Relaxed surfaces of HfZrSb2OsPd (Pmm2)

Miller indices refer to the conventional cell with roughly a = 4.5 Å, b = 4.5 Å, c = 6.4 Å. A slab's termination, or an adsorbate's site, needn't be the most stable one. Unless it was free, the lattice is the bulk crystal's, which may come from another functional.

A (001) slab (2 Hf, 2 Os, 2 Pd, 4 Sb and 2 Zr atoms), relaxed in r2SCAN with the first 6 atoms held:
12
Lattice="4.4686 0 0 0 4.4774 0 0 0 26.0734" pbc="T T F"
Os 2.234 0 10.651
Sb 0 0 12.212
Zr 2.234 2.239 12.225
Pd 0 2.239 13.849
Hf 0 0 15.439
Sb 2.234 2.239 15.456
Pd 0 2.239 7.646
Sb 2.234 2.239 9.023
Hf 0 0 9.118
Os 2.234 0 16.968
Zr 2.234 2.239 18.513
Sb 0 0 18.644

A (100) slab (6 Hf, 6 Os, 6 Pd, 12 Sb and 6 Zr atoms), relaxed in r2SCAN:
36
Lattice="4.4686 0 0 0 12.6976 0 0 0 28.4322" pbc="T T F"
Sb 0 2.99 7.444
Hf 0 0.043 7.681
Os 2.234 1.561 7.704
Sb 2.234 6.433 9.628
Zr 2.234 3.157 9.75
Pd 0 4.745 9.73
Zr 2.234 9.412 9.752
Pd 0 11.086 9.779
Sb 2.234 12.678 9.849
Hf 0 6.387 11.879
Os 2.234 8.006 11.945
Hf 0 0.041 12.022
Os 2.234 1.61 12.027
Sb 0 3.157 11.97
Sb 0 9.503 11.997
Zr 2.234 3.205 14.214
Pd 0 4.819 14.177
Sb 2.234 6.418 14.163
Zr 2.234 9.554 14.219
Sb 2.234 0.069 14.27
Pd 0 11.168 14.255
Sb 0 3.155 16.435
Hf 0 6.39 16.41
Os 2.234 7.959 16.405
Os 2.234 1.657 16.487
Sb 0 9.506 16.462
Hf 0 0.038 16.553
Sb 2.234 6.329 18.583
Zr 2.234 3.063 18.68
Pd 0 4.737 18.653
Zr 2.234 9.505 18.683
Pd 0 11.094 18.702
Sb 2.234 0.084 18.804
Os 2.234 7.91 20.728
Hf 0 6.391 20.751
Sb 0 9.339 20.989

A (001) slab (4 Hf, 4 Os, 4 Pd, 8 Sb and 4 Zr atoms), relaxed in r2SCAN with the first 10 atoms held:
24
Lattice="4.4774 0 0 0 8.9371 0 0 0 27.6976" pbc="T T F"
Sb 0 0 12.212
Zr 2.239 2.234 12.225
Sb 0 4.469 12.212
Zr 2.239 6.703 12.225
Pd 2.239 0 13.849
Pd 2.239 4.469 13.849
Hf 0 0 15.439
Hf 0 4.469 15.439
Sb 2.239 2.234 15.456
Sb 2.239 6.703 15.456
Pd 2.239 0 7.762
Sb 2.239 2.367 8.991
Sb 2.239 6.57 8.991
Hf 0 4.469 9.143
Hf 0 0 9.185
Os 0 2.255 10.685
Os 0 6.682 10.685
Os 0 2.237 16.975
Os 0 6.7 16.975
Zr 2.239 2.113 18.532
Zr 2.239 6.825 18.532
Sb 0 0 18.633
Sb 0 4.469 18.6
Pd 2.239 4.469 19.938

A (010) slab (4 Hf, 4 Os, 4 Pd, 8 Sb and 4 Zr atoms), relaxed in r2SCAN with the first 12 atoms held:
24
Lattice="4.4774 0 0 0 6.3488 0 0 0 30.64" pbc="T T F"
Pd 2.239 1.571 11.969
Sb 0 3.209 11.969
Hf 0 6.33 11.969
Zr 2.239 3.196 14.203
Os 0 4.769 14.203
Sb 2.239 6.313 14.203
Pd 2.239 1.571 16.437
Sb 0 3.209 16.437
Hf 0 6.33 16.437
Zr 2.239 3.196 18.671
Os 0 4.769 18.671
Sb 2.239 6.313 18.671
Sb 0 3.203 7.38
Pd 2.239 1.458 7.587
Hf 0 6.208 7.583
Zr 2.239 3.163 9.671
Os 0 4.802 9.736
Sb 2.239 6.273 9.764
Pd 2.239 1.595 20.913
Sb 0 3.192 20.892
Hf 0 6.303 20.946
Os 0 4.828 22.971
Zr 2.239 3.305 23.078
Sb 2.239 0.103 23.358

A (011) slab (4 Hf, 4 Os, 4 Pd, 8 Sb and 4 Zr atoms), relaxed in r2SCAN with the first 12 atoms held:
24
Lattice="4.4774 0 0 0 7.7637 0 0 0 27.8201" pbc="T T F"
Sb 0 0.004 11.154
Sb 2.239 3.829 11.194
Os 0 2.566 12.083
Pd 2.239 6.429 12.097
Zr 2.239 1.28 12.989
Hf 0 5.129 13.012
Sb 0 2.576 14.808
Sb 2.239 6.401 14.849
Os 0 5.138 15.737
Pd 2.239 1.237 15.751
Zr 2.239 3.851 16.643
Hf 0 7.701 16.666
Sb 2.239 1.219 7.688
Sb 0 5.186 7.674
Pd 2.239 3.839 8.477
Os 0 7.74 8.464
Hf 0 2.555 9.332
Zr 2.239 6.449 9.331
Sb 2.239 1.219 18.496
Sb 0 5.129 18.488
Os 0 7.721 19.361
Pd 2.239 3.796 19.462
Hf 0 2.473 20.202
Zr 2.239 6.468 20.237
